Relaxed point defects in HfNb5C6 (C2/m)

Each is one defect in a periodic cell, named by the atoms that it adds and removes. Nearby atoms may have rearranged, and its site needn't be the most stable one. Unless it was free, the lattice is the bulk crystal's, which may come from another functional.

One interstitial H atom (C24HHf4Nb20), relaxed in r2SCAN with the lattice free:
49
Lattice="4.6226 4.7899 -5.1994 -9.2419 0.0015 10.4029 1.8292 -9.576 10.4128" pbc="T T T"
Nb 3.673 3.189 -2.588
C 4.614 1.602 -1.308
C 1.854 3.185 -1.301
Hf 0.011 -0.003 0.015
Nb 2.754 1.576 -0.049
C 3.683 0.003 1.295
C 0.925 1.605 1.313
Nb 4.581 -1.602 2.61
Nb 1.847 -0.017 2.615
Nb -0.94 1.573 2.607
C 5.54 -3.175 3.904
C 2.775 -1.599 3.891
C 0.006 0.001 3.908
C -2.788 1.613 3.886
Nb 0.935 -1.598 5.129
Nb 3.659 -3.181 5.217
Hf -1.857 0.011 5.197
Nb -4.593 1.596 5.246
C 4.591 -4.784 6.501
C 1.848 -3.194 6.521
C -0.919 -1.616 6.465
C -3.716 -0.005 6.501
H -0.918 -1.599 7.589
Nb 2.783 -4.83 7.804
Nb 0.075 -3.325 7.83
Nb -2.944 -1.597 7.824
Nb -5.559 0.045 7.798
C 0.929 -4.794 9.115
C -1.859 -3.176 9.072
C -4.65 -1.602 9.084
C -7.39 -0.017 9.101
Nb 1.812 -6.396 10.35
Hf -0.944 -4.793 10.417
Nb -3.683 -3.195 10.433
Nb -6.429 -1.607 10.385
C -0.013 -6.399 11.729
C -2.794 -4.788 11.703
C -5.549 -3.179 11.714
C -8.317 -1.606 11.712
Nb -1.882 -6.373 13.024
Nb -4.562 -4.627 13.027
Nb -7.4 -3.18 13.02
C -3.716 -6.393 14.28
C -6.461 -4.8 14.292
Nb -5.534 -6.39 15.578
Hf -8.318 -4.793 15.608
C -4.629 -7.97 16.913
C -7.391 -6.394 16.911
Nb -6.457 -7.963 18.196

One interstitial He atom (C36HeHf6Nb30), relaxed in r2SCAN with the lattice free:
73
Lattice="6.4562 4.791 5.2301 6.4505 -4.7884 5.2347 3.6885 0.0073 -10.4235" pbc="T T T"
Nb 5.522 0.011 -7.83
C 6.448 -1.606 -6.53
C 3.696 -0.003 -6.523
C 6.437 1.603 -6.53
Nb 9.993 1.606 -5.261
Hf 7.354 -0.018 -5.217
Nb 4.604 1.592 -5.226
C 11.059 -3.185 -3.878
C 8.295 -1.607 -3.881
C 11.003 -0.062 -3.872
C 5.514 0.004 -3.912
C 8.293 1.598 -3.892
C 11.059 3.197 -3.869
Nb 9.205 -3.203 -2.597
Nb 6.435 -1.593 -2.592
Nb 11.97 -1.602 -2.593
Nb 3.696 0.014 -2.613
Nb 9.219 -0.039 -2.595
Nb 6.475 1.589 -2.614
Nb 9.223 3.209 -2.594
Nb 11.993 1.597 -2.442
C 7.37 -3.188 -1.313
C 4.602 -1.604 -1.319
C 10.128 -1.613 -1.302
C 1.845 -0.002 -1.318
C 7.379 -0.006 -1.302
C 12.908 -0.003 -1.28
C 4.608 1.608 -1.335
C 10.135 1.599 -1.309
C 7.369 3.186 -1.323
Nb 2.807 -1.45 -0.057
Nb 8.287 -1.589 0.01
Nb 13.8 -1.579 0.006
Hf 5.535 0.015 -0.005
Hf 11.055 -0.006 0.027
Nb 8.308 1.586 -0.018
Nb 13.824 1.593 0.048
Nb 5.533 3.185 -0.008
Nb 11.057 3.192 0.031
Hf 8.297 4.787 0
C 9.222 -3.184 1.325
C 6.455 -1.609 1.321
C 11.983 -1.611 1.341
C 3.68 -0.008 1.294
C 9.203 -0.005 1.313
C 14.74 -0.008 1.332
C 6.455 1.606 1.316
C 11.986 1.603 1.346
C 9.22 3.191 1.326
Nb 7.394 -3.224 2.629
Nb 4.642 -1.603 2.62
Nb 10.14 -1.591 2.62
Nb 7.368 0 2.59
Nb 12.9 0 2.625
Nb 4.577 1.573 2.592
Nb 10.131 1.588 2.597
Nb 7.375 3.187 2.573
C 8.278 1.607 3.779
C 5.523 -3.194 3.903
C 8.292 -1.6 3.901
C 5.535 -0.006 3.918
C 11.068 0.002 3.931
C 5.524 3.178 3.891
Nb 9.211 -3.183 5.23
Nb 6.451 -1.62 5.226
Hf 9.235 -0.047 5.214
Nb 11.991 1.591 5.248
He 8.396 1.505 5.793
C 10.138 -1.602 6.543
C 12.892 0.003 6.529
C 10.247 1.602 6.6
Nb 11.085 -0.02 7.857
Hf 12.899 0.001 10.456

One interstitial Al atom (AlC36Hf6Nb30), relaxed in r2SCAN with the lattice free:
73
Lattice="-0.0014 -9.6265 0.0064 -6.4903 -4.8107 -5.243 3.7313 0.0075 -10.4781" pbc="T T T"
Nb -2.781 -8.012 -15.257
C -1.87 -12.826 -14.392
C -1.836 -9.651 -14.36
C -1.82 -6.389 -14.346
Nb -0.993 -11.194 -13.118
Nb -0.967 -4.865 -13.107
Nb -0.896 -8.007 -13.039
C -2.776 -11.238 -11.8
C 0.041 -9.627 -11.774
C -2.756 -8.001 -11.772
C 0.033 -6.412 -11.796
C -2.746 -4.785 -11.791
C -0.053 -3.194 -11.782
Hf -4.598 -14.383 -10.524
Nb -4.596 -11.228 -10.496
Hf -1.832 -9.61 -10.472
Nb 0.962 -7.998 -10.481
Nb -1.868 -6.404 -10.466
Hf 0.946 -4.807 -10.473
Nb -1.78 -3.193 -10.481
Nb 0.935 -11.18 -10.44
C -3.668 -12.809 -9.174
C -0.907 -11.224 -9.151
C -3.658 -9.619 -9.206
C 1.853 -9.615 -9.169
C -3.623 -6.381 -9.208
C -0.913 -4.797 -9.174
C -0.896 -7.994 -9.148
C 1.868 -6.418 -9.143
C 1.818 -3.2 -9.098
Nb -5.368 -9.96 -7.988
Nb -5.323 -6.1 -8.027
Nb -2.731 -11.242 -7.869
Nb 0.01 -9.647 -7.854
Nb -2.753 -8.038 -7.862
Nb 2.783 -8.037 -7.871
Nb -2.733 -4.736 -7.866
Nb 0.049 -3.198 -7.869
Nb 0.001 -6.386 -7.845
Nb 2.775 -4.823 -7.816
Nb 2.752 -1.578 -7.805
C -1.844 -9.603 -6.56
C -4.641 -7.987 -6.613
C 0.93 -7.995 -6.588
C -1.848 -6.41 -6.574
C -4.603 -11.268 -6.548
C -4.597 -4.782 -6.547
C 0.941 -4.805 -6.529
C -1.838 -3.185 -6.55
C 0.919 -1.593 -6.542
Nb -3.779 -12.821 -5.309
Nb -0.921 -11.208 -5.291
Nb 1.87 -3.199 -5.287
Hf -3.707 -9.614 -5.234
Nb -0.908 -8.011 -5.218
Nb -3.634 -6.417 -5.201
Hf -0.921 -4.791 -5.235
C 0.004 -9.588 -3.973
C 0.001 -6.458 -3.971
C -2.834 -4.831 -3.964
C -2.831 -11.2 -3.949
C -2.79 -8.009 -3.92
C 0.015 -3.163 -3.907
Nb -2.275 -3.192 -2.754
Nb -1.866 -9.562 -2.611
Nb 0.896 -8.018 -2.615
Nb -1.835 -6.446 -2.61
Al -0.018 -3.192 -1.944
C -0.936 -8.023 -1.315
C -0.904 -4.813 -1.318
C -0.981 -1.628 -1.32
Nb -0.021 -6.455 -0.017
Hf -0.005 -0.01 -0.008

One interstitial Ni atom (C36Hf6Nb30Ni), relaxed in r2SCAN with the lattice free:
73
Lattice="6.47 4.8105 5.2407 6.4685 -4.8112 5.2432 3.7139 0.0032 -10.4627" pbc="T T T"
Nb 5.511 -0.064 -7.849
C 6.49 -1.6 -6.538
C 3.726 0.021 -6.535
C 6.435 1.617 -6.547
Nb 7.41 -3.186 -5.239
Hf 7.408 -0.004 -5.217
Nb 4.679 1.612 -5.229
Nb 10.186 1.613 -4.864
C 11.086 -3.199 -3.889
C 8.332 -1.606 -3.892
C 5.553 0.009 -3.925
C 11.096 -0.011 -3.877
C 8.31 1.614 -3.866
C 11.113 3.217 -3.858
Nb 9.246 -3.224 -2.632
Nb 6.468 -1.574 -2.597
Nb 11.953 -1.558 -2.62
Nb 9.243 0.004 -2.562
Nb 3.74 0.077 -2.617
Nb 6.507 1.612 -2.625
Nb 12.057 1.61 -2.55
Nb 9.222 3.223 -2.548
C 7.393 -3.186 -1.336
C 4.62 -1.605 -1.326
C 10.17 -1.614 -1.311
C 1.878 0.019 -1.31
C 7.406 0.001 -1.286
C 12.971 -0.005 -1.284
C 4.634 1.624 -1.307
C 10.183 1.618 -1.29
C 7.39 3.214 -1.298
Hf 8.347 -4.767 -0.024
Nb 5.566 -3.203 0.036
Nb 2.838 -1.61 0.02
Nb 8.357 -1.615 -0.011
Nb 13.874 -1.549 0.046
Hf 5.545 0.015 -0.002
Hf 11.101 0.015 0.024
Nb 8.307 1.607 -0.032
Nb 11.078 3.209 0.015
C 9.271 -3.186 1.313
C 6.478 -1.634 1.29
C 12.035 -1.6 1.333
C 3.657 -0.005 1.294
C 9.269 -0.005 1.299
C 14.786 0.01 1.323
C 6.487 1.64 1.321
C 12.043 1.625 1.347
C 9.291 3.234 1.31
Nb 7.545 -0.265 2.52
Nb 4.287 1.613 2.511
Nb 7.56 3.464 2.507
Nb 7.37 -3.2 2.633
Nb 4.626 -1.625 2.634
Nb 10.222 -1.623 2.616
Nb 12.945 -0.02 2.635
Nb 10.189 1.595 2.64
Ni 6.449 1.608 3.299
C 5.538 -3.203 3.92
C 8.343 -1.627 3.919
C 5.561 -0.013 3.927
C 11.099 0.019 3.927
C 8.326 1.63 3.893
C 5.505 3.205 3.912
Nb 9.175 -3.197 5.183
Nb 6.434 -1.635 5.212
Nb 12.021 -1.605 5.191
Hf 9.253 0.005 5.248
C 10.128 -1.594 6.549
C 12.945 0.024 6.521
C 10.157 1.616 6.56
Nb 11.092 0.053 7.876
Hf 12.931 0.002 10.478

One interstitial Be atom (BeC36Hf6Nb30), relaxed in r2SCAN with the lattice free:
73
Lattice="-0.0011 -9.588 0.0029 -6.4612 -4.7931 -5.2284 3.7045 0.0035 -10.4331" pbc="T T T"
Nb -2.76 -7.981 -15.363
C -1.858 -12.777 -14.352
C -1.842 -9.606 -14.339
C -1.827 -6.377 -14.321
Nb -0.962 -11.149 -13.084
Nb -0.953 -4.851 -13.072
Nb -0.898 -7.988 -13.034
C -2.771 -11.2 -11.777
C -2.758 -7.977 -11.753
C 0.017 -6.392 -11.766
C -2.744 -4.773 -11.762
C -0.036 -3.186 -11.772
C 0.032 -9.597 -11.749
Hf -4.593 -14.351 -10.486
Nb -4.596 -11.183 -10.46
Hf -1.835 -9.581 -10.452
Nb 0.942 -7.977 -10.47
Hf 0.946 -4.791 -10.455
Nb -1.786 -3.189 -10.453
Nb 0.941 -11.164 -10.419
Nb -1.867 -6.39 -10.445
C -3.666 -12.767 -9.155
C -3.667 -9.589 -9.173
C -3.645 -6.372 -9.165
C -0.916 -4.789 -9.156
C -0.906 -11.188 -9.136
C 1.84 -9.58 -9.15
C -0.905 -7.972 -9.126
C 1.856 -6.398 -9.129
C 1.827 -3.191 -9.101
Nb -5.39 -6.176 -7.957
Nb -2.739 -11.196 -7.851
Nb -5.422 -9.825 -7.933
Nb -2.771 -8.004 -7.857
Nb 2.771 -8.004 -7.859
Nb 0.04 -3.193 -7.854
Nb 0 -9.615 -7.843
Nb -0.005 -6.364 -7.837
Nb 2.763 -4.784 -7.811
Nb -2.743 -4.743 -7.847
Nb 2.751 -1.589 -7.804
C -4.596 -11.211 -6.554
C -4.709 -7.972 -6.603
C 0.92 -7.972 -6.574
C -1.852 -6.396 -6.563
C -1.841 -9.573 -6.549
C -4.59 -4.779 -6.544
C 0.932 -4.794 -6.52
C -1.836 -3.179 -6.545
C 0.912 -1.595 -6.534
Nb -3.749 -12.775 -5.289
Nb -0.931 -11.177 -5.259
Nb 1.845 -3.195 -5.251
Hf -3.697 -9.58 -5.239
Nb -0.913 -7.984 -5.212
Nb -3.653 -6.386 -5.213
Hf -0.924 -4.779 -5.232
C -0.001 -9.566 -3.964
C 0.001 -6.423 -3.957
C -2.809 -4.805 -3.956
C -2.801 -11.171 -3.94
C -2.779 -7.981 -3.922
C 0.002 -3.172 -3.827
Nb -2.125 -3.195 -2.722
Nb -1.847 -9.552 -2.629
Nb 0.896 -7.991 -2.62
Nb -1.823 -6.406 -2.63
Be -0.013 -3.187 -1.959
C -0.872 -4.718 -1.356
C -0.902 -1.685 -1.365
C -0.932 -7.988 -1.33
Nb -0.012 -6.406 -0.037
Hf -0.005 -0.01 -0.029

One interstitial F atom (C36FHf6Nb30), relaxed in r2SCAN with the lattice free:
73
Lattice="6.4827 4.8243 5.2206 6.4827 -4.8243 5.2206 3.7 0 -10.3934" pbc="T T T"
Nb 5.511 -0.004 -7.828
C 6.44 -1.619 -6.53
C 3.674 -0.004 -6.467
C 6.44 1.612 -6.53
Nb 7.407 -3.209 -5.193
Hf 7.388 -0.004 -5.232
Nb 7.407 3.201 -5.193
Nb 10.133 -1.6 -5.147
Hf 1.899 -0.004 -5.096
Nb 10.133 1.593 -5.147
C 11.077 -3.22 -3.887
C 8.318 -1.616 -3.888
C 5.564 -0.004 -3.925
C 11.07 -0.004 -3.888
C 8.318 1.609 -3.888
C 11.077 3.213 -3.887
C 1.722 -0.004 -2.833
Nb 6.501 -1.623 -2.658
Nb 6.501 1.615 -2.658
Nb 9.235 -3.233 -2.591
Nb 11.994 -1.63 -2.621
Nb 3.862 -0.004 -2.603
Nb 9.232 -0.004 -2.597
Nb 11.994 1.623 -2.621
Nb 9.235 3.226 -2.591
C 4.612 -1.597 -1.355
C 1.818 -0.004 -1.425
C 4.612 1.59 -1.355
C 7.385 -3.236 -1.287
C 10.158 -1.616 -1.321
C 7.415 -0.004 -1.328
C 12.962 -0.004 -1.296
C 10.158 1.609 -1.321
C 7.385 3.229 -1.287
Nb 5.443 -3.034 -0.162
Nb 5.443 3.027 -0.162
Nb 11.089 -3.205 -0.009
Nb 8.286 -1.623 -0.013
Hf 5.536 -0.004 0.003
Hf 11.125 -0.004 -0.019
Hf 16.619 -0.004 0.019
Nb 8.286 1.616 -0.013
Nb 11.089 3.198 -0.009
C 9.328 -3.062 1.261
C 6.438 -1.603 1.283
C 12.033 -1.611 1.311
C 3.642 -0.004 1.275
C 9.249 -0.004 1.29
C 14.78 -0.004 1.324
C 6.438 1.596 1.283
C 12.033 1.604 1.311
C 9.328 3.055 1.261
Nb 10.171 -1.598 2.542
Nb 10.171 1.591 2.542
Nb 4.615 -1.629 2.557
Nb 7.377 -0.004 2.578
Nb 4.615 1.622 2.557
Nb 7.356 -2.943 2.693
Nb 12.953 -0.004 2.677
Nb 7.356 2.936 2.693
C 5.525 -3.218 3.852
C 8.304 -1.586 3.906
C 5.536 -0.004 3.894
C 11.122 -0.004 3.91
C 8.304 1.579 3.906
C 5.525 3.211 3.852
Hf 9.261 -0.004 5.19
Nb 9.216 -3.216 5.256
Nb 9.216 3.208 5.256
F 12.649 -0.004 6.21
C 10.182 -1.612 6.508
C 10.182 1.605 6.508
Nb 10.923 -0.004 7.915

One interstitial B atom (BC36Hf6Nb30), relaxed in r2SCAN with the lattice free:
73
Lattice="0.0023 9.5594 0.0052 6.5065 -4.7753 5.2324 3.6948 -0.0048 -10.3982" pbc="T T T"
C 4.568 1.562 -9.123
C 4.556 4.803 -9.137
C 4.648 7.955 -9.069
Nb 5.101 3.185 -7.942
Nb 5.569 -0.048 -7.796
Nb 5.6 6.392 -7.781
Nb 2.794 7.964 -7.772
B 7.059 3.171 -7.254
C 6.516 1.763 -6.582
C 6.518 4.586 -6.586
C 6.49 -1.591 -6.5
C 3.723 0.007 -6.492
C 3.601 3.177 -6.496
C 3.708 6.374 -6.505
Nb 7.407 -3.165 -5.199
Hf 1.862 -0.01 -5.197
Hf 7.417 0.012 -5.199
Nb 1.897 3.185 -5.186
Hf 4.653 4.765 -5.198
Nb 4.658 7.955 -5.219
Nb 4.643 1.578 -5.142
Nb 7.511 3.188 -4.996
C 8.317 -1.6 -3.881
C 5.561 0.004 -3.901
C 2.8 1.599 -3.881
C 5.578 3.179 -3.863
C 2.79 4.775 -3.897
C 8.346 4.791 -3.854
C 5.577 6.369 -3.877
C 2.818 7.95 -3.874
C 8.354 1.597 -3.839
Nb 9.184 -3.231 -2.584
Nb 6.47 -1.569 -2.595
Nb 3.732 0.041 -2.588
Nb 9.205 0.077 -2.573
Nb 0.971 1.595 -2.607
Nb 6.471 1.598 -2.551
Nb 3.737 3.193 -2.581
Nb 0.966 4.74 -2.588
Nb 6.486 4.753 -2.567
Nb 3.732 6.339 -2.588
Nb 0.954 7.981 -2.593
C 7.404 -3.172 -1.288
C 4.643 -1.606 -1.31
C 1.895 -0.01 -1.293
C 7.429 -0.014 -1.269
C 4.64 1.598 -1.272
C 1.873 3.173 -1.297
C 7.433 3.179 -1.266
C 4.655 4.777 -1.256
C 1.884 6.377 -1.305
Nb 5.594 -3.199 0.034
Nb 2.819 -1.599 0.021
Hf 0.026 -0.008 0.001
Hf 5.593 -0.014 0.022
Nb 2.801 1.577 -0.006
Nb 8.34 1.589 0.044
Nb 5.597 3.188 -0.008
Hf 2.797 4.769 0.033
Nb 0.063 6.382 0.032
C 6.519 -1.606 1.34
C 3.732 0.002 1.311
C 6.558 1.589 1.331
C 6.534 4.781 1.319
C 3.747 6.381 1.323
C 3.642 3.168 1.521
Nb 4.618 -1.591 2.62
Nb 4.822 1.494 2.596
Nb 4.786 4.908 2.608
C 5.597 -3.173 3.905
C 5.606 0 3.921
C 5.671 3.173 3.919
Nb 6.439 -1.602 5.13

One interstitial O atom (C36Hf6Nb30O), relaxed in r2SCAN with the lattice free:
73
Lattice="0.0324 9.6049 0.0079 6.4373 -4.7763 5.2103 3.7363 0.0039 -10.4462" pbc="T T T"
C 4.669 1.608 -9.11
C 4.637 4.783 -9.085
C 4.687 7.985 -9.112
Nb 2.835 1.59 -7.851
Nb 5.613 6.395 -7.858
Nb 5.568 -0.024 -7.838
Nb 5.581 3.228 -7.809
Nb 2.811 4.79 -7.786
C 6.484 -1.605 -6.546
C 3.741 0.006 -6.528
C 6.492 1.622 -6.537
C 3.736 3.192 -6.537
C 6.527 4.801 -6.524
C 3.74 6.417 -6.525
Nb 1.901 3.171 -5.272
Hf 1.879 -0.002 -5.238
Hf 7.384 -0.006 -5.211
Nb 4.65 1.611 -5.206
Nb 7.416 3.23 -5.212
Hf 4.656 4.807 -5.21
Nb 7.431 6.393 -5.213
Nb 4.67 8.002 -5.245
Nb 10 1.654 -4.995
C 8.338 -1.605 -3.898
C 5.544 0.015 -3.92
C 2.808 1.614 -3.917
C 8.276 1.617 -3.861
C 5.566 3.206 -3.892
C 2.789 4.809 -3.901
C 8.342 4.828 -3.909
C 5.637 6.416 -3.927
C 2.85 8.017 -3.916
Nb 1 8.13 -2.658
Nb 6.456 -1.572 -2.602
Nb 3.719 0.064 -2.621
Nb 0.962 1.562 -2.596
Nb 6.532 1.623 -2.624
Nb 3.689 3.226 -2.604
Nb 9.214 3.236 -2.57
Nb 6.495 4.819 -2.609
Nb 3.848 6.484 -2.634
C 2.164 6.691 -1.384
C 7.393 -3.175 -1.343
C 4.658 -1.572 -1.328
C 1.88 0.033 -1.296
C 7.411 0.015 -1.304
C 4.623 1.642 -1.309
C 1.86 3.16 -1.323
C 7.398 3.218 -1.305
C 4.668 4.806 -1.309
O 1.274 5.723 -1.065
Nb 2.886 -1.495 -0.019
Hf 5.537 0.026 -0.031
Nb 2.758 1.616 0.043
Nb 8.3 1.596 0.043
Nb 5.572 3.2 -0.026
Hf 2.842 4.81 0.019
Hf 0.042 9.575 0.016
Nb 5.559 -3.201 0.064
C 6.452 -1.627 1.278
C 3.705 0.049 1.341
C 3.718 3.21 1.328
C 6.477 4.817 1.29
C 3.72 6.414 1.326
C 6.505 1.615 1.354
Nb 7.324 -0.182 2.444
Nb 4.549 -1.603 2.627
Nb 4.671 1.576 2.644
Nb 4.643 4.792 2.635
C 5.519 -3.188 3.9
C 5.477 -0.038 3.922
C 5.578 3.182 3.928
Nb 6.43 -1.59 5.188

One interstitial N atom (C36Hf6NNb30), relaxed in r2SCAN with the lattice free:
73
Lattice="0.0335 9.5874 0.0286 6.4508 -4.7556 5.2011 3.7334 -0.0181 -10.435" pbc="T T T"
C 4.65 1.613 -9.132
C 4.673 4.756 -9.104
C 4.654 7.927 -9.145
Nb 5.491 -0.153 -7.904
Nb 5.612 3.134 -7.78
Nb 2.82 4.801 -7.819
Nb 5.622 6.367 -7.827
Nb 2.838 7.986 -7.795
C 6.481 -1.608 -6.551
C 6.014 1.362 -6.554
N 7.157 2.057 -6.558
C 3.692 -0.01 -6.519
C 3.707 3.21 -6.522
C 6.539 4.835 -6.497
C 3.748 6.402 -6.536
Hf 7.388 0.074 -5.273
Nb 7.398 -3.12 -5.238
Hf 4.673 4.809 -5.215
Nb 4.647 7.993 -5.206
Nb 4.506 1.621 -5.095
Nb 7.47 3.383 -5.035
C 8.328 -1.533 -3.928
C 5.54 0.023 -3.909
C 2.73 1.613 -3.86
C 8.355 1.64 -3.901
C 5.58 3.212 -3.895
C 2.806 4.813 -3.905
C 8.385 4.889 -3.873
C 5.589 6.441 -3.876
C 2.832 7.995 -3.881
Nb 9.264 -3.171 -2.647
Nb 6.498 -1.54 -2.63
Nb 3.706 0.022 -2.582
Nb 0.955 1.621 -2.619
Nb 6.523 1.632 -2.632
Nb 3.727 3.227 -2.615
Nb 0.964 4.774 -2.612
Nb 6.491 4.85 -2.57
Nb 3.755 6.402 -2.588
Nb 1.004 8.013 -2.602
C 7.386 -3.138 -1.335
C 4.625 -1.58 -1.335
C 1.867 0.017 -1.311
C 7.43 0.044 -1.323
C 4.633 1.636 -1.329
C 1.858 3.203 -1.303
C 7.425 3.232 -1.321
C 4.661 4.827 -1.29
C 1.889 6.41 -1.32
Hf 8.302 -4.743 -0.022
Nb 5.525 -3.151 0.005
Nb 2.772 -1.568 -0.01
Nb 8.313 -1.543 -0.027
Hf 0.015 0.038 -0.025
Hf 5.572 0.019 -0.036
Nb 8.329 1.636 0.011
Nb 5.568 3.241 -0.033
Hf 2.793 4.809 0.004
Nb 2.771 1.624 0.05
C 6.476 -1.572 1.304
C 3.69 0.04 1.303
C 6.562 1.652 1.266
C 3.744 3.217 1.305
C 6.481 4.838 1.312
C 3.729 6.417 1.328
Nb 4.823 1.591 2.459
Nb 4.601 -1.545 2.592
Nb 4.655 4.812 2.629
C 5.521 -3.128 3.879
C 5.569 0.043 3.893
C 5.631 3.263 3.881
Nb 6.452 -1.513 5.201
Nb 6.473 1.686 5.209

One interstitial S atom (C36Hf6Nb30S), relaxed in r2SCAN with the lattice free:
73
Lattice="6.4732 4.8294 5.2253 6.4172 -4.8099 5.2766 3.7346 0.0773 -10.5234" pbc="T T T"
Hf 3.745 0.078 -10.5
Nb 5.55 0.11 -7.849
C 6.504 1.704 -6.568
C 6.476 -1.524 -6.547
C 3.752 0.111 -6.549
Nb 4.663 -1.469 -5.266
Hf 7.392 0.091 -5.238
Nb 10.142 -1.571 -5.098
Nb 10.058 1.695 -5.079
C 11.092 -3.128 -3.865
C 8.325 -1.533 -3.884
C 5.54 0.096 -3.919
C 11.087 0.083 -3.906
C 8.305 1.698 -3.908
C 11.14 3.301 -3.929
Nb 6.528 1.681 -2.656
Nb 9.288 3.349 -2.704
Nb 9.253 -3.126 -2.574
Nb 6.507 -1.548 -2.622
Nb 12.064 -1.532 -2.609
Nb 3.695 0.031 -2.601
Nb 9.234 0.052 -2.573
Nb 12.025 1.688 -2.607
C 7.408 0.086 -1.416
C 10.218 1.742 -1.367
C 7.416 3.356 -1.372
C 7.378 -3.101 -1.298
C 4.61 -1.55 -1.286
C 10.136 -1.525 -1.285
C 1.873 -0.012 -1.268
C 12.945 0.09 -1.293
C 4.65 1.663 -1.301
Nb 8.462 1.948 -0.192
Hf 8.301 -4.673 0.013
Nb 8.231 -1.479 0.047
Nb 13.83 -1.501 -0.008
Hf 5.604 0.027 -0.005
Hf 11.079 0.091 -0.007
Nb 2.784 1.611 0.034
Nb 5.522 -3.182 0.087
Nb 11.022 -3.076 0.086
Nb 13.821 1.681 0.064
Nb 2.84 -1.481 0.196
C 7.717 0.521 1.092
C 11.973 -1.52 1.347
C 14.765 0.104 1.327
C 12.055 1.7 1.29
C 9.29 3.325 1.299
C 9.222 -3.122 1.359
C 6.351 -1.716 1.405
C 3.724 0.016 1.368
C 9.117 0.226 1.359
C 6.684 1.554 1.39
Nb 10.404 1.721 2.548
Nb 7.324 3.459 2.526
Nb 12.919 0.038 2.632
Nb 4.643 1.607 2.624
Nb 7.412 -3.212 2.674
Nb 4.546 -1.651 2.723
Nb 10.17 -1.587 2.68
Nb 7.158 -0.375 2.855
C 11.081 0.058 3.947
S 8.283 1.604 3.864
C 5.557 3.211 3.94
C 5.483 -3.221 4.006
C 8.297 -1.667 4.054
C 5.487 -0.034 4.053
Nb 11.956 -1.563 5.258
Hf 9.283 -0.085 5.373
C 10.163 -1.627 6.644
C 12.885 0.074 6.552
C 10.133 1.624 6.61
Nb 11.045 0.044 7.932
